Relaxed crystal structures

Ti15CrC16 (Im-3m), relaxed in r2SCAN:
{"group": "Im-3m", "cell": {"a": 8.632}, "sites": [["Cr", "2a", 0, 0, 0], ["Ti", "6b", 0, 0.5, 0.5], ["Ti", "24h", 0, 0.2492, 0.2492], ["C", "12e", 0.248, 0, 0], ["C", "12d", 0.25, 0, 0.5], ["C", "8c", 0.25, 0.25, 0.25]]}

Ti3Mn3C (Fd-3m), no spin, relaxed in r2SCAN:
{"group": "Fd-3m", "origin": 2, "cell": {"a": 11.113}, "sites": [["Ti", "48f", 0.319, 0.125, 0.125], ["Mn", "32e", 0.2975, 0.2975, 0.2975], ["Mn", "16d", 0.5, 0.5, 0.5], ["C", "16c", 0, 0, 0]]}

Ti3Mn3C (Fd-3m), relaxed in PBEsol:
{"group": "Fd-3m", "origin": 2, "cell": {"a": 11.051}, "sites": [["Ti", "48f", 0.3189, 0.125, 0.125], ["Mn", "32e", 0.2971, 0.2971, 0.2971], ["Mn", "16d", 0.5, 0.5, 0.5], ["C", "16c", 0, 0, 0]]}

Ti3MnFe2C (Fd-3m), relaxed in r2SCAN:
{"group": "Fd-3m", "origin": 2, "cell": {"a": 11.272}, "sites": [["Ti", "48f", 0.3205, 0.125, 0.125], ["Fe", "32e", 0.295, 0.295, 0.295], ["Mn", "16d", 0.5, 0.5, 0.5], ["C", "16c", 0, 0, 0]]}

Ti7Co3Zn2C7 (P4/mmm), relaxed in PBEsol:
{"group": "P4/mmm", "cell": {"a": 3.021, "c": 21.613}, "sites": [["Co", "1a", 0, 0, 0], ["Zn", "2h", 0.5, 0.5, 0.0611], ["Co", "2g", 0, 0, 0.1174], ["C", "2g", 0, 0, 0.2024], ["Ti", "2h", 0.5, 0.5, 0.2038], ["Ti", "2g", 0, 0, 0.3018], ["C", "2h", 0.5, 0.5, 0.3006], ["C", "2g", 0, 0, 0.4004], ["Ti", "2h", 0.5, 0.5, 0.4005], ["Ti", "1b", 0, 0, 0.5], ["C", "1d", 0.5, 0.5, 0.5]]}

Ti5Co2NiC5 (P4/mmm), relaxed in r2SCAN:
{"group": "P4/mmm", "cell": {"a": 3.04, "c": 14.837}, "sites": [["Ni", "1c", 0.5, 0.5, 0], ["Co", "2g", 0, 0, 0.0812], ["C", "2g", 0, 0, 0.2084], ["Ti", "2h", 0.5, 0.5, 0.2119], ["Ti", "2g", 0, 0, 0.3555], ["C", "2h", 0.5, 0.5, 0.353], ["C", "1b", 0, 0, 0.5], ["Ti", "1d", 0.5, 0.5, 0.5]]}

Ti11Co2NiC11 (P4/mmm), relaxed in r2SCAN:
{"group": "P4/mmm", "cell": {"a": 3.05, "c": 27.811}, "sites": [["Ni", "1c", 0.5, 0.5, 0], ["Co", "2g", 0, 0, 0.0431], ["C", "2g", 0, 0, 0.111], ["Ti", "2h", 0.5, 0.5, 0.1124], ["Ti", "2g", 0, 0, 0.1891], ["C", "2h", 0.5, 0.5, 0.1878], ["C", "2g", 0, 0, 0.2661], ["Ti", "2h", 0.5, 0.5, 0.2663], ["Ti", "2g", 0, 0, 0.3441], ["C", "2h", 0.5, 0.5, 0.3441], ["C", "2g", 0, 0, 0.422], ["Ti", "2h", 0.5, 0.5, 0.422], ["Ti", "1b", 0, 0, 0.5], ["C", "1d", 0.5, 0.5, 0.5]]}

Ti5CoC5 (P4/nmm), relaxed in r2SCAN:
{"group": "P4/nmm", "origin": 2, "cell": {"a": 3.05, "c": 24.403}, "sites": [["Co", "2c", 0.25, 0.25, 0.0226], ["C", "2c", 0.25, 0.25, 0.1009], ["Ti", "2c", 0.25, 0.25, 0.8973], ["Ti", "2c", 0.25, 0.25, 0.1902], ["C", "2c", 0.25, 0.25, 0.8113], ["C", "2c", 0.25, 0.25, 0.2778], ["Ti", "2c", 0.25, 0.25, 0.7218], ["Ti", "2c", 0.25, 0.25, 0.3669], ["C", "2c", 0.25, 0.25, 0.6333], ["C", "2c", 0.25, 0.25, 0.4556], ["Ti", "2c", 0.25, 0.25, 0.5444]]}

Ti4CoC4 (P4/nmm), relaxed in PBEsol:
{"group": "P4/nmm", "origin": 2, "cell": {"a": 3.021, "c": 19.889}, "sites": [["Co", "2c", 0.25, 0.25, 0.0292], ["C", "2c", 0.25, 0.25, 0.1225], ["Ti", "2c", 0.25, 0.25, 0.8762], ["Ti", "2c", 0.25, 0.25, 0.2306], ["C", "2c", 0.25, 0.25, 0.7709], ["C", "2c", 0.25, 0.25, 0.3376], ["Ti", "2c", 0.25, 0.25, 0.6621], ["Ti", "2c", 0.25, 0.25, 0.446], ["C", "2c", 0.25, 0.25, 0.5541]]}

Ti9V2Co2NiC11 (P4/mmm), relaxed in r2SCAN:
{"group": "P4/mmm", "cell": {"a": 3.023, "c": 27.764}, "sites": [["Ni", "1c", 0.5, 0.5, 0], ["Co", "2g", 0, 0, 0.0449], ["C", "2g", 0, 0, 0.1111], ["V", "2h", 0.5, 0.5, 0.1142], ["Ti", "2g", 0, 0, 0.1877], ["C", "2h", 0.5, 0.5, 0.1854], ["C", "2g", 0, 0, 0.2651], ["Ti", "2h", 0.5, 0.5, 0.2652], ["Ti", "2g", 0, 0, 0.3433], ["C", "2h", 0.5, 0.5, 0.3432], ["C", "2g", 0, 0, 0.4216], ["Ti", "2h", 0.5, 0.5, 0.4215], ["Ti", "1b", 0, 0, 0.5], ["C", "1d", 0.5, 0.5, 0.5]]}
